Relaxed structures from a DFT study of the aqueous cleavage of the Ge-H bond of GeH(SiH3)F-H (a cluster model of SiGe) by HF; 3 further explicit waters

They can include metastable forms and fragments. Learned potentials proposed many of the starting structures.

The reactants' complex (2 F, 1 Ge, 12 H, 3 O and 1 Si atoms, singlet), relaxed in B3LYP-D4 in a continuum of water:
19
pbc="F F F"
F 2.598 -0.081 1.18
Ge 1.035 0.924 1.184
Si 0.783 1.451 -1.136
H 0.101 -0.095 1.842
F -1.342 2.093 1.084
O -2.631 0.176 0.418
O -1.135 -1.995 -0.042
O 1.614 -2.18 -0.367
H 1.423 2.075 2.123
H -0.4 0.759 -1.697
H 0.626 2.918 -1.288
H 2.003 1.01 -1.86
H 2.122 -1.542 0.174
H -3.108 0.358 -0.408
H -1.909 1.281 0.794
H -1.491 -2.533 -0.765
H -2.034 -0.603 0.22
H 1.901 -2.015 -1.278
H -0.156 -1.999 -0.174

The products' complex (2 F, 1 Ge, 12 H, 3 O and 1 Si atoms, singlet), relaxed in B3LYP-D4 in a continuum of water:
19
pbc="F F F"
F 2.995 -0.224 -0.628
Ge 1.232 -0.723 -0.508
Si 0.103 1.24 -1.27
H 2.137 -0.226 -3.64
F 1.307 -0.839 1.298
O -2.387 -0.196 1.786
O -1.039 -1.467 -0.173
O -0.133 0.866 2.933
H 1.339 -2.138 -1.071
H -0.75 0.863 -2.419
H -0.719 1.749 -0.149
H 1.117 2.242 -1.674
H 1.497 -0.607 -3.798
H -1.646 0.281 2.236
H -2.954 0.5 1.421
H -1.565 -1.022 0.549
H -1.057 -2.413 0.04
H 0.044 1.784 2.679
H 0.478 0.332 2.386

An intermediate (2 F, 1 Ge, 12 H, 3 O and 1 Si atoms, singlet), relaxed in B3LYP-D4 in a continuum of water:
19
pbc="F F F"
F 2.479 -0.408 0.955
Ge 0.7 -1.017 1.1
Si 0.282 -1.532 -1.196
H 0.918 -2.18 2.075
F -2.503 0.892 0.314
O -0.729 2.306 -0.536
O -1.74 -1.531 1.359
O 1.93 1.807 -0.556
H 0.139 0.254 1.741
H -0.294 -2.897 -1.287
H -0.674 -0.558 -1.773
H 1.557 -1.485 -1.955
H 2.278 1.062 -0.021
H -0.776 3.18 -0.119
H -1.725 1.456 -0.021
H -2.167 -0.734 0.978
H -2.142 -2.288 0.903
H 2.235 1.631 -1.46
H 0.231 2.041 -0.499

An intermediate (2 F, 1 Ge, 12 H, 3 O and 1 Si atoms, singlet), relaxed in B3LYP-D4 in a continuum of water:
19
pbc="F F F"
F -1.348 -1.239 -3.756
Ge -0.245 -1.047 -2.219
Si -1.764 0.236 -0.897
H 0.904 -0.356 -2.966
F 1.077 -0.855 -0.46
O 0.401 -1.313 1.989
O 0.78 1.098 2.522
O 1.82 1.502 0.288
H -0.091 -2.556 -1.979
H -1.15 1.54 -0.539
H -3.03 0.493 -1.631
H -2.083 -0.494 0.357
H 0.629 -1.248 1.016
H 0.548 0.071 2.384
H -0.531 -1.582 2.024
H -0.057 1.584 2.629
H 1.207 1.382 1.593
H 1.36 2.169 -0.246
H 1.571 0.617 -0.109
